Relaxed crystal structures

MgCl2 (Pnma), relaxed in r2SCAN+rVV10:
{"group": "Pnma", "cell": {"a": 12.285, "b": 3.652, "c": 5.802}, "sites": [["Mg", "4c", 0.1293, 0.25, 1.0068], ["Cl", "4c", 0.7916, 0.25, 0.231], ["Cl", "4c", 0.9581, 0.25, 0.7666]]}

MgCl2 (Pnma), relaxed in r2SCAN:
{"group": "Pnma", "cell": {"a": 12.313, "b": 3.673, "c": 5.909}, "sites": [["Mg", "4c", 0.13, 0.25, 1.0089], ["Cl", "4c", 0.7897, 0.25, 0.2238], ["Cl", "4c", 0.9589, 0.25, 0.7717]]}

MgBr2 (Pnma), relaxed in r2SCAN+rVV10:
{"group": "Pnma", "cell": {"a": 13.103, "b": 3.863, "c": 6.193}, "sites": [["Mg", "4c", 0.1279, 0.25, 0.0047], ["Br", "4c", 0.7938, 0.25, 0.2379], ["Br", "4c", 0.9572, 0.25, 0.7615]]}

MgCl2 (Pnma), relaxed in r2SCAN+rVV10:
{"group": "Pnma", "cell": {"a": 11.604, "b": 3.653, "c": 6.139}, "sites": [["Mg", "4c", 0.1303, 0.25, 0.0764], ["Cl", "4c", 0.7516, 0.25, 0.0829], ["Cl", "4c", -0.0098, 0.25, 0.7649]]}

MgCl2 (Pnma), relaxed in HSE06:
{"group": "Pnma", "cell": {"a": 12.289, "b": 3.68, "c": 6.05}, "sites": [["Mg", "4c", 0.1304, 0.25, 0.0179], ["Cl", "4c", 0.7843, 0.25, 0.2007], ["Cl", "4c", 0.9623, 0.25, 0.7759]]}
